Relaxed structures from a DFT study of these cases:
- Cl on S's site with added H near the interface of amorphous HfO2 on monolayer MoS2
- Cl on S's site near the interface of amorphous HfO2 on monolayer MoS2

They can include metastable forms and reference structures, such as a clean host or a free molecule. Learned potentials proposed many of the starting structures, and made any amorphous part.

A periodic cell (ClH8Hf46Mo16O96S31, charge -1, net moment 2 μB), relaxed in r2SCAN+rVV10:
198
Lattice="12.6898 0 0 0 10.9897 0 0 0 19.6023" pbc="T T T"
S 1.384 1.442 1.511
S 7.714 1.429 1.523
S 10.922 1.45 1.531
S 2.97 4.193 1.541
S 6.163 4.191 1.505
S 9.342 4.162 1.514
S 12.519 4.168 1.518
S 1.411 6.92 1.5
S 7.736 6.939 1.488
S 10.928 6.913 1.469
S 3.004 9.673 1.498
S 9.339 9.71 1.498
S 12.531 9.691 1.475
S 4.564 1.442 1.602
S 4.553 6.956 1.554
S 6.153 9.715 1.561
Mo 2.924 0.499 3.045
Mo 9.33 6.017 3.035
Mo 1.411 8.749 3.043
Mo 10.941 8.756 3.012
Mo 6.184 0.514 3.141
Mo 9.326 0.529 3.067
Mo 12.503 0.513 3.07
Mo 1.396 3.262 3.107
Mo 4.573 3.328 3.054
Mo 7.747 3.272 3.07
Mo 10.925 3.282 3.088
Mo 2.979 6.016 3.093
Mo 6.169 6.023 3.064
Mo 12.509 6.013 3.052
Mo 4.579 8.775 3.103
Mo 7.752 8.761 3.057
S 1.381 1.416 4.637
S 10.901 1.43 4.635
S 6.168 4.203 4.626
S 9.329 4.206 4.624
S 12.503 4.208 4.64
S 1.393 6.935 4.629
S 4.587 6.929 4.637
S 7.763 6.933 4.607
S 10.906 6.935 4.573
S 9.361 9.648 4.566
S 12.517 9.646 4.579
S 2.966 9.677 4.63
S 7.777 1.455 4.65
S 2.999 4.183 4.665
S 6.192 9.648 4.665
Cl 4.709 1.367 4.989
H 8.995 10.107 6.669
H 11.302 7.44 6.887
H 8.982 3.399 7.145
O 2.476 2.049 7.251
O 11.875 10.662 7.276
O 12.031 2.578 7.365
H 6.269 5.43 7.393
O 12.136 7.512 7.37
O 9.121 10.773 7.356
Hf 10.695 1.192 7.523
O 6.679 6.298 7.549
O 1.558 4.758 7.62
O 3.616 6.611 7.63
O 5.3 3.865 7.791
O 4.28 9.784 7.829
O 8.916 2.813 7.92
O 1.878 9.769 7.975
Hf 3.071 0.509 8.32
O 5.136 1.081 8.282
Hf 3.563 4.716 8.254
Hf 1.013 2.848 8.353
O 10.99 4.983 8.353
Hf 12.633 9.286 8.407
O 7.537 8.963 8.483
Hf 6.561 2.581 8.649
Hf 0.073 5.817 8.566
Hf 3.228 8.209 8.638
Hf 5.952 10.201 8.847
O 1.273 7.499 9.073
O 7.472 0.664 9.247
O 1.014 1.1 9.302
Hf 7.173 7.029 9.258
O 10.432 0.718 9.431
O 9.084 6.421 9.426
O 10.68 8.841 9.415
Hf 9.074 10.053 9.399
O 2.954 3.195 9.588
O 7.444 4.398 9.56
Hf 9.578 4.389 9.609
O 5.269 8.072 9.578
O 0.568 4.253 9.917
O 3.669 5.552 10.147
O 3.14 0.171 10.325
O 12.16 6.539 10.446
O 0.415 9.694 10.366
O 5.925 2.529 10.52
O 11.097 3.185 10.583
O 3.033 8.285 10.772
O 5.766 10.561 10.783
Hf 10.185 7.346 10.941
O 8.415 8.53 10.853
O 8.534 2.643 11.008
O 6.475 6.216 11.098
Hf 1.141 0.511 11.195
Hf 0.851 7.924 11.181
Hf 10.286 1.557 11.314
Hf 4.591 6.954 11.302
O 8.851 10.922 11.313
Hf 7.079 1.056 11.424
Hf 2.902 4 11.435
O 10.227 5.331 11.384
Hf 6.817 4.153 11.553
Hf 12.17 4.671 11.637
Hf 4.01 10.174 11.857
O 1.481 5.444 11.967
O 1.762 2.297 12.092
O 11.614 8.255 12.133
O 12.021 0.752 12.199
O 4.851 4.256 12.269
O 5.217 8.592 12.488
O 2.049 10.237 12.496
Hf 8.236 9.29 12.764
O 6.833 2.429 13.038
O 8.175 4.672 13.029
O 9.258 7.387 12.992
O 1.486 7.884 13.042
O 4.516 0.605 13.059
O 3.732 6.549 13.143
O 7.116 10.876 13.185
O 9.786 1.688 13.298
O 12.288 3.577 13.369
O 9.933 9.827 13.522
O 2.758 4.025 13.679
O 12.175 6.151 13.655
Hf 1.767 6.073 13.995
Hf 11.16 0.353 14.141
Hf 1.303 2.593 14.141
Hf 11.038 7.937 14.066
O 6.004 5.952 14.184
Hf 8.516 3.012 14.283
Hf 5.01 7.748 14.338
Hf 4.62 4.468 14.44
Hf 8.039 6.282 14.391
O 7.171 8.313 14.396
Hf 1.586 9.45 14.39
Hf 5.88 0.88 14.456
O 12.235 9.584 14.554
O 1.689 0.537 14.667
O 3.54 9.096 14.843
O 4.766 2.501 15.123
O 9.981 6.166 15.134
Hf 11.55 4.777 15.175
O 12.424 1.757 15.344
O 0.92 4.563 15.325
O 1.345 7.532 15.386
O 7.508 1.784 15.54
O 10.169 3.268 15.458
O 7.793 4.524 15.504
O 3.422 5.83 15.473
O 5.692 10.295 15.673
O 10.164 0.531 15.811
O 9.904 8.708 15.877
O 2.242 2.593 16.104
O 11.971 6.552 16.413
O 5.231 7.794 16.362
O 7.837 6.92 16.469
O 5.274 4.502 16.584
Hf 7.072 8.882 16.602
O 1.624 9.675 16.648
Hf 1.261 0.718 16.716
Hf 3.886 9.514 16.854
Hf 11.205 2.086 17.039
Hf 4.215 2.463 17.089
Hf 10.153 7.111 17.111
O 11.813 4.087 17.157
O 8.062 10.525 17.154
O 3.327 0.53 17.288
Hf 1.207 3.985 17.295
Hf 7.19 5.062 17.328
Hf 0.807 7.732 17.254
O 12.056 0.119 17.4
Hf 3.791 5.991 17.447
Hf 10.24 10.184 17.364
Hf 7.726 1.545 17.514
O 1.608 5.925 17.841
O 3.048 7.913 17.793
O 5.781 1.581 17.905
O 11.581 8.469 17.929
O 0.522 2.211 18.003
O 3.232 4.002 18.035
O 7.835 3.429 18.125
O 5.64 9.408 18.147
O 9.733 1.26 18.191
O 9.151 5.658 18.221
O 8.916 8.504 18.243
O 5.659 6.073 18.497
H 5.838 10.233 18.612
H 9.52 4.896 18.684
H 5.808 6.8 19.114
H 8.777 8.331 19.181

A periodic cell (ClH8Hf46Mo16O96S31, charge -3), relaxed in r2SCAN+rVV10:
198
Lattice="12.6898 0 0 0 10.9897 0 0 0 19.6023" pbc="T T T"
S 6.868 1.562 1.322
S 3.641 1.605 1.414
S 10.1 1.615 1.443
S 5.255 4.333 1.41
S 10.029 7.04 1.439
S 6.85 7.064 1.426
S 8.481 9.828 1.377
S 11.644 9.846 1.444
S 0.513 1.599 1.497
S 8.426 4.274 1.477
S 11.61 4.329 1.483
S 2.052 4.362 1.484
S 0.505 7.097 1.47
S 3.663 7.118 1.474
S 2.106 9.864 1.469
S 5.262 9.907 1.467
Mo 8.464 0.687 2.845
Mo 5.275 0.836 2.937
Mo 6.727 3.314 2.935
Mo 6.87 8.928 2.945
Mo 2.104 0.698 3.036
Mo 11.616 0.668 3.034
Mo 3.666 3.436 2.989
Mo 10.034 3.392 3.042
Mo 8.419 6.142 2.989
Mo 2.097 6.188 3.033
Mo 5.265 6.163 2.987
Mo 11.609 6.167 3.027
Mo 0.523 8.928 3.014
Mo 10.039 8.9 2.959
Mo 3.693 8.952 3.014
Mo 0.498 3.431 3.059
S 8.414 9.896 4.444
S 8.332 4.243 4.524
S 5.264 4.286 4.547
S 6.848 7.104 4.524
S 9.984 7.081 4.547
S 11.603 9.8 4.539
S 5.335 9.958 4.503
S 9.903 1.542 4.584
S 0.496 1.586 4.595
S 3.743 1.646 4.575
S 11.589 4.35 4.604
S 2.118 4.351 4.592
S 0.515 7.097 4.582
S 3.717 7.105 4.568
S 2.117 9.849 4.586
Cl 6.559 1.746 6.325
H 8.035 10.232 6.681
H 10.701 7.381 6.778
O 1.728 1.947 7.255
O 11.373 2.513 7.323
H 8.47 3.279 7.251
O 11.27 10.644 7.326
H 5.542 5.391 7.362
O 11.47 7.455 7.364
O 8.567 10.596 7.395
Hf 10.014 1.148 7.513
O 0.827 4.703 7.617
O 5.942 6.253 7.561
O 2.875 6.599 7.612
O 4.507 3.86 7.792
O 3.55 9.721 7.851
O 1.156 9.678 8.029
O 8.611 2.798 8.084
Hf 0.306 2.792 8.35
Hf 2.809 4.721 8.257
Hf 2.307 0.428 8.352
O 4.312 1.017 8.4
O 10.309 4.974 8.409
Hf 11.896 9.22 8.436
Hf 5.736 2.503 8.537
O 6.8 8.93 8.48
Hf 12.064 5.778 8.589
Hf 2.51 8.154 8.684
Hf 5.212 10.156 8.877
O 0.565 7.435 9.135
Hf 6.45 7.009 9.245
O 6.743 0.58 9.277
O 0.303 1.065 9.343
O 9.748 0.633 9.445
O 9.963 8.753 9.44
Hf 8.363 9.997 9.401
O 6.741 4.239 9.504
O 8.335 6.338 9.458
O 2.254 3.159 9.582
Hf 8.871 4.31 9.615
O 4.542 8.016 9.607
O 12.601 4.209 9.965
O 2.878 5.557 10.141
O 2.395 0.091 10.368
O 12.379 9.638 10.399
O 5.205 2.445 10.54
O 11.436 6.486 10.475
O 10.411 3.122 10.604
O 2.32 8.228 10.834
O 5.027 10.495 10.817
O 7.679 8.469 10.853
O 5.754 6.123 11.042
Hf 9.456 7.274 10.952
O 7.835 2.588 11.066
Hf 0.413 0.449 11.224
Hf 0.126 7.866 11.217
Hf 9.569 1.494 11.315
Hf 3.881 6.863 11.332
O 8.144 10.859 11.33
Hf 6.357 1.002 11.407
Hf 2.121 3.969 11.407
O 9.515 5.269 11.424
Hf 6.087 4.062 11.502
Hf 11.446 4.621 11.651
Hf 3.275 10.089 11.88
O 0.74 5.437 11.996
O 1.024 2.254 12.104
O 11.297 0.698 12.23
O 4.097 4.264 12.225
O 10.879 8.198 12.154
O 4.521 8.517 12.486
O 1.312 10.181 12.533
Hf 7.505 9.244 12.761
O 7.421 4.615 13.021
O 8.523 7.335 12.994
O 3.76 0.506 13.115
O 6.083 2.372 13.052
O 0.747 7.842 13.084
O 2.997 6.514 13.176
O 6.386 10.827 13.19
O 9.065 1.629 13.315
O 11.562 3.54 13.391
O 9.198 9.772 13.538
O 2.018 3.984 13.674
O 11.448 6.113 13.693
Hf 1.031 6.03 14.024
Hf 10.298 7.89 14.081
Hf 10.426 0.3 14.155
Hf 0.568 2.55 14.153
O 5.27 5.912 14.175
Hf 7.773 2.952 14.279
Hf 4.29 7.711 14.347
Hf 3.881 4.431 14.419
Hf 7.307 6.222 14.379
O 6.449 8.265 14.4
Hf 0.851 9.404 14.423
Hf 5.154 0.832 14.462
O 11.499 9.529 14.577
O 0.947 0.493 14.684
O 2.81 9.051 14.858
O 4.029 2.465 15.105
O 9.249 6.123 15.142
Hf 10.812 4.732 15.193
O 0.186 4.519 15.345
O 11.687 1.715 15.354
O 0.615 7.485 15.424
O 9.433 3.225 15.46
O 7.06 4.474 15.495
O 2.678 5.763 15.487
O 6.779 1.738 15.565
O 4.967 10.243 15.69
O 9.434 0.479 15.823
O 9.162 8.661 15.889
O 1.502 2.552 16.112
O 11.236 6.501 16.446
O 4.503 7.737 16.354
O 7.106 6.863 16.456
O 4.539 4.458 16.574
Hf 6.357 8.826 16.612
Hf 0.525 0.676 16.73
O 0.889 9.634 16.67
Hf 3.172 9.475 16.866
Hf 10.463 2.042 17.047
Hf 3.477 2.436 17.076
Hf 9.413 7.067 17.125
O 11.078 4.039 17.167
O 7.33 10.483 17.15
O 2.596 0.486 17.277
Hf 0.471 3.946 17.312
Hf 6.454 5.019 17.318
Hf 0.07 7.69 17.287
O 11.321 0.079 17.411
Hf 9.497 10.145 17.385
Hf 3.059 5.953 17.454
Hf 6.972 1.493 17.558
O 2.317 7.873 17.791
O 5.023 1.558 17.892
O 0.874 5.885 17.864
O 10.835 8.434 17.938
O 12.478 2.17 18.009
O 2.5 3.965 18.034
O 7.105 3.388 18.099
O 4.926 9.279 18.146
O 8.995 1.21 18.188
O 8.401 5.62 18.216
O 8.156 8.452 18.228
O 4.925 6.044 18.476
H 8.737 4.917 18.79
H 5.128 9.935 18.831
H 5.083 6.749 19.117
H 8.004 8.32 19.172

A periodic cell (ClH8Hf46Mo16O96S31, charge -3), relaxed in r2SCAN+rVV10:
198
Lattice="12.6898 0 0 0 10.9897 0 0 0 19.6023" pbc="T T T"
S 6.647 1.191 1.347
S 3.412 1.197 1.391
S 5.091 3.92 1.422
S 5.028 9.378 1.428
S 0.268 1.209 1.523
S 9.861 1.224 1.515
S 1.86 3.944 1.49
S 8.274 3.97 1.468
S 11.427 3.984 1.504
S 0.287 6.728 1.506
S 3.439 6.681 1.468
S 6.674 6.696 1.471
S 9.821 6.741 1.514
S 1.855 9.454 1.482
S 8.221 9.538 1.544
S 11.387 9.489 1.537
Mo 5.041 0.263 2.842
Mo 6.734 2.95 2.945
Mo 1.883 0.299 3.032
Mo 8.205 0.499 3.01
Mo 3.491 3.004 2.984
Mo 1.887 5.777 3.039
Mo 5.074 5.756 2.986
Mo 8.233 5.786 3.048
Mo 3.46 8.523 3.017
Mo 6.59 8.528 3.015
Mo 11.399 0.31 3.112
Mo 0.306 3.045 3.076
Mo 9.849 3.065 3.062
Mo 11.406 5.815 3.068
Mo 0.294 8.548 3.067
Mo 9.806 8.569 3.07
S 3.582 1.178 4.517
S 5.135 3.857 4.502
S 5.059 9.529 4.539
S 8.13 9.58 4.529
S 0.325 1.214 4.633
S 1.952 3.94 4.589
S 8.205 3.894 4.599
S 11.42 3.996 4.622
S 0.327 6.706 4.615
S 3.51 6.675 4.564
S 6.62 6.696 4.564
S 9.788 6.724 4.625
S 11.393 9.448 4.629
S 1.907 9.458 4.599
S 9.741 1.278 4.68
Cl 6.279 1.176 6.462
H 8.171 10.187 6.689
H 10.688 7.48 6.879
O 1.695 2.027 7.212
H 8.502 3.446 7.153
O 11.347 10.763 7.338
O 11.354 2.62 7.359
H 5.607 5.58 7.383
O 11.502 7.558 7.396
O 8.659 10.615 7.405
Hf 10.042 1.215 7.507
O 0.87 4.793 7.616
O 6.073 6.41 7.577
O 2.908 6.695 7.589
O 4.619 4.029 7.748
O 3.644 9.853 7.911
O 8.446 2.922 7.973
O 1.242 9.779 8.04
Hf 2.875 4.815 8.229
Hf 0.326 2.884 8.341
Hf 2.354 0.563 8.355
O 10.394 5.036 8.404
Hf 11.995 9.335 8.447
O 4.291 1.29 8.457
O 6.835 9.094 8.517
Hf 5.872 2.709 8.552
Hf 12.136 5.889 8.586
Hf 5.368 10.537 8.611
Hf 2.619 8.236 8.712
O 0.646 7.529 9.13
O 6.869 0.852 9.294
Hf 6.495 7.18 9.282
O 9.782 0.758 9.44
O 0.344 1.173 9.357
Hf 8.44 10.091 9.427
O 2.311 3.24 9.529
O 6.795 4.394 9.52
O 8.411 6.446 9.453
O 10.035 8.873 9.459
Hf 8.922 4.429 9.601
O 4.543 7.887 9.619
O 0.037 4.309 10.016
O 2.897 5.644 10.108
O 2.431 0.203 10.348
O 12.463 9.723 10.412
O 5.263 2.618 10.512
O 11.487 6.58 10.457
O 10.481 3.238 10.577
O 5.115 10.589 10.618
O 2.391 8.304 10.865
O 7.757 8.576 10.852
Hf 9.518 7.375 10.953
O 7.9 2.739 11.067
O 5.895 6.258 11.116
Hf 0.488 0.536 11.235
Hf 0.21 7.932 11.217
Hf 9.613 1.624 11.307
Hf 2.091 4.085 11.338
O 8.185 10.987 11.323
Hf 6.367 1.117 11.368
O 9.565 5.365 11.421
Hf 3.965 6.854 11.369
Hf 6.159 4.205 11.52
Hf 11.494 4.732 11.654
Hf 3.394 10.165 11.763
O 0.789 5.615 11.988
O 1.069 2.363 12.092
O 10.952 8.293 12.144
O 11.35 0.807 12.209
O 4.144 4.526 12.175
O 4.635 8.608 12.438
O 1.454 10.304 12.531
Hf 7.578 9.372 12.751
O 3.918 0.631 12.951
O 6.138 2.514 13.026
O 7.493 4.749 13.04
O 8.597 7.454 12.996
O 0.793 7.973 13.092
O 6.457 10.953 13.155
O 9.133 1.762 13.306
O 3.066 6.671 13.28
O 11.621 3.656 13.382
O 9.275 9.898 13.52
O 2.073 4.12 13.623
O 11.505 6.227 13.705
Hf 1.09 6.159 14.035
Hf 10.502 0.427 14.133
Hf 0.641 2.681 14.14
Hf 10.374 8.015 14.069
O 5.336 6.078 14.214
Hf 7.842 3.08 14.261
Hf 4.405 7.92 14.336
Hf 5.2 0.966 14.405
Hf 3.921 4.609 14.417
Hf 7.382 6.352 14.392
O 6.557 8.405 14.415
Hf 0.926 9.537 14.401
O 11.575 9.665 14.555
O 1.03 0.626 14.665
O 2.866 9.164 14.858
O 4.076 2.599 15.056
Hf 10.873 4.853 15.206
O 9.32 6.253 15.156
O 11.763 1.833 15.342
O 0.242 4.625 15.335
O 0.666 7.61 15.427
O 6.833 1.855 15.52
O 9.495 3.343 15.462
O 7.138 4.599 15.501
O 2.673 5.799 15.55
O 5.034 10.323 15.571
O 9.505 0.605 15.802
O 9.271 8.78 15.874
O 1.586 2.681 16.096
O 4.568 7.872 16.379
O 11.305 6.591 16.486
O 7.182 7.004 16.482
O 4.611 4.571 16.561
Hf 6.41 8.964 16.602
Hf 0.603 0.8 16.715
O 0.952 9.757 16.665
Hf 3.21 9.584 16.853
Hf 10.543 2.158 17.034
Hf 3.556 2.562 17.042
Hf 9.486 7.192 17.137
O 7.404 10.607 17.119
O 2.668 0.61 17.243
O 11.155 4.142 17.172
Hf 0.554 4.062 17.305
Hf 6.524 5.137 17.32
Hf 0.141 7.802 17.292
Hf 9.581 10.261 17.344
O 11.392 0.203 17.405
Hf 7.053 1.619 17.502
Hf 3.12 6.056 17.488
O 5.096 1.615 17.836
O 2.377 7.989 17.8
O 0.947 5.993 17.887
O 10.921 8.557 17.934
O 12.573 2.285 18.004
O 2.58 4.064 18.048
O 7.117 3.494 18.121
O 4.968 9.616 18.085
O 9.057 1.355 18.164
O 8.491 5.695 18.194
O 8.264 8.597 18.237
H 5.128 10.504 18.443
O 5.001 6.125 18.487
H 8.848 4.964 18.713
H 8.158 8.636 19.203
H 5.187 6.681 19.254

A periodic cell (ClH8Hf46Mo16O96S31, charge -1), relaxed in r2SCAN+rVV10:
198
Lattice="12.6898 0 0 0 10.9897 0 0 0 19.6023" pbc="T T T"
S 6.837 1.561 1.396
S 8.454 9.857 1.434
S 3.669 1.549 1.468
S 0.496 1.562 1.511
S 10.025 1.562 1.49
S 2.077 4.304 1.522
S 5.277 4.296 1.456
S 8.425 4.288 1.478
S 11.607 4.294 1.509
S 10.02 7.041 1.468
S 0.503 7.051 1.492
S 3.653 7.076 1.502
S 6.842 7.06 1.461
S 2.09 9.817 1.49
S 11.619 9.816 1.471
S 5.236 9.852 1.476
Mo 5.304 0.686 2.989
Mo 8.379 0.681 2.964
Mo 6.846 3.336 2.973
Mo 3.701 3.38 3.034
Mo 5.264 6.144 3.019
Mo 8.417 6.136 3.022
Mo 11.6 6.139 3.048
Mo 0.505 8.886 3.037
Mo 3.679 8.908 3.049
Mo 6.844 8.926 2.988
Mo 10.017 8.896 3.002
Mo 2.086 0.649 3.057
Mo 11.595 0.636 3.058
Mo 0.498 3.384 3.082
Mo 9.997 3.383 3.062
Mo 2.095 6.143 3.062
S 8.391 9.858 4.523
S 0.483 1.543 4.618
S 9.917 1.542 4.607
S 3.733 1.56 4.579
S 2.126 4.299 4.619
S 5.305 4.273 4.557
S 8.377 4.264 4.58
S 11.585 4.316 4.62
S 0.506 7.056 4.607
S 3.704 7.064 4.601
S 6.842 7.092 4.561
S 9.985 7.066 4.572
S 2.089 9.806 4.613
S 11.596 9.774 4.571
S 5.309 9.871 4.572
Cl 6.521 1.726 6.258
H 10.578 7.337 6.94
H 7.72 0.062 6.983
O 1.739 1.904 7.204
O 11.427 2.529 7.281
H 8.573 3.272 7.251
O 11.247 10.576 7.298
H 5.566 5.379 7.403
O 11.44 7.413 7.371
O 8.556 10.731 7.359
Hf 10.11 1.141 7.622
O 0.851 4.702 7.596
O 5.953 6.259 7.551
O 2.886 6.614 7.555
O 4.523 3.859 7.737
O 3.556 9.701 7.831
O 1.159 9.65 8.005
O 8.626 2.758 8.072
Hf 2.835 4.744 8.226
Hf 2.308 0.395 8.331
Hf 0.361 2.784 8.327
O 4.311 1.006 8.376
O 10.317 4.941 8.403
Hf 11.907 9.178 8.442
Hf 5.724 2.503 8.546
O 6.806 8.957 8.462
Hf 12.072 5.75 8.59
Hf 2.523 8.132 8.685
Hf 5.204 10.15 8.881
O 0.572 7.415 9.114
O 6.746 0.598 9.243
Hf 6.458 7.04 9.236
O 0.299 1.053 9.314
O 8.332 6.325 9.443
O 9.949 8.746 9.4
Hf 8.376 10.013 9.387
O 9.841 0.591 9.511
O 2.279 3.161 9.529
O 6.74 4.216 9.482
Hf 8.866 4.298 9.617
O 4.543 8.02 9.605
O 12.649 4.195 9.98
O 2.866 5.583 10.093
O 2.391 0.065 10.341
O 12.385 9.614 10.391
O 5.19 2.455 10.524
O 11.428 6.476 10.453
O 10.423 3.118 10.597
O 2.322 8.203 10.845
O 7.684 8.478 10.828
O 5.037 10.508 10.814
Hf 9.45 7.269 10.934
O 5.77 6.134 11.016
O 7.845 2.597 11.061
Hf 0.408 0.435 11.208
Hf 0.137 7.834 11.215
Hf 9.581 1.502 11.342
O 8.142 10.869 11.305
Hf 6.361 1.017 11.397
Hf 2.068 3.978 11.353
O 9.51 5.263 11.416
Hf 3.883 6.822 11.351
Hf 6.076 4.08 11.484
Hf 11.44 4.623 11.65
Hf 3.275 10.071 11.859
O 0.738 5.482 11.973
O 1.019 2.255 12.07
O 10.875 8.19 12.133
O 11.31 0.698 12.248
O 4.078 4.354 12.172
O 4.538 8.507 12.466
O 1.318 10.189 12.524
Hf 7.506 9.255 12.74
O 6.066 2.397 13.026
O 7.405 4.635 13.009
O 8.515 7.343 12.975
O 3.751 0.498 13.093
O 0.731 7.852 13.085
O 2.999 6.537 13.215
O 6.397 10.849 13.174
O 9.064 1.631 13.324
O 11.561 3.539 13.378
O 9.199 9.778 13.525
O 2.012 3.991 13.63
O 11.444 6.111 13.679
Hf 1.027 6.035 14.018
Hf 0.573 2.55 14.131
Hf 10.298 7.896 14.055
Hf 10.43 0.297 14.164
O 5.266 5.934 14.186
Hf 7.775 2.974 14.252
Hf 4.311 7.751 14.343
Hf 5.139 0.843 14.429
Hf 3.868 4.454 14.396
Hf 7.307 6.236 14.372
O 6.463 8.284 14.397
Hf 0.85 9.412 14.413
O 11.496 9.526 14.581
O 0.95 0.498 14.678
O 2.809 9.057 14.848
O 4.034 2.487 15.087
O 9.25 6.144 15.13
Hf 10.811 4.739 15.186
O 0.182 4.513 15.327
O 11.693 1.72 15.351
O 0.632 7.486 15.421
O 6.779 1.751 15.522
O 9.428 3.236 15.456
O 7.071 4.487 15.493
O 2.649 5.715 15.505
O 4.978 10.238 15.646
O 9.429 0.493 15.832
O 9.151 8.687 15.896
O 1.52 2.558 16.097
O 11.239 6.506 16.437
O 4.508 7.751 16.37
O 7.104 6.885 16.465
O 4.547 4.463 16.586
Hf 6.361 8.855 16.584
Hf 0.537 0.684 16.722
O 0.894 9.639 16.668
Hf 3.16 9.472 16.853
Hf 10.476 2.052 17.038
Hf 3.493 2.44 17.06
Hf 9.418 7.081 17.108
O 11.084 4.045 17.166
O 7.331 10.496 17.186
O 2.607 0.494 17.275
Hf 0.483 3.949 17.292
Hf 6.449 5.033 17.307
Hf 0.075 7.689 17.276
O 11.326 0.09 17.419
Hf 9.509 10.151 17.383
Hf 7.002 1.524 17.492
Hf 3.059 5.944 17.452
O 2.325 7.874 17.805
O 5.052 1.536 17.876
O 0.878 5.882 17.875
O 10.849 8.438 17.94
O 12.496 2.18 18.01
O 2.509 3.953 18.049
O 7.081 3.407 18.131
O 4.92 9.393 18.131
O 8.999 1.247 18.198
O 8.422 5.621 18.209
O 8.186 8.46 18.258
O 4.926 6.058 18.506
H 5.121 10.253 18.528
H 8.796 4.834 18.622
H 5.09 6.863 19.013
H 8.026 8.248 19.183
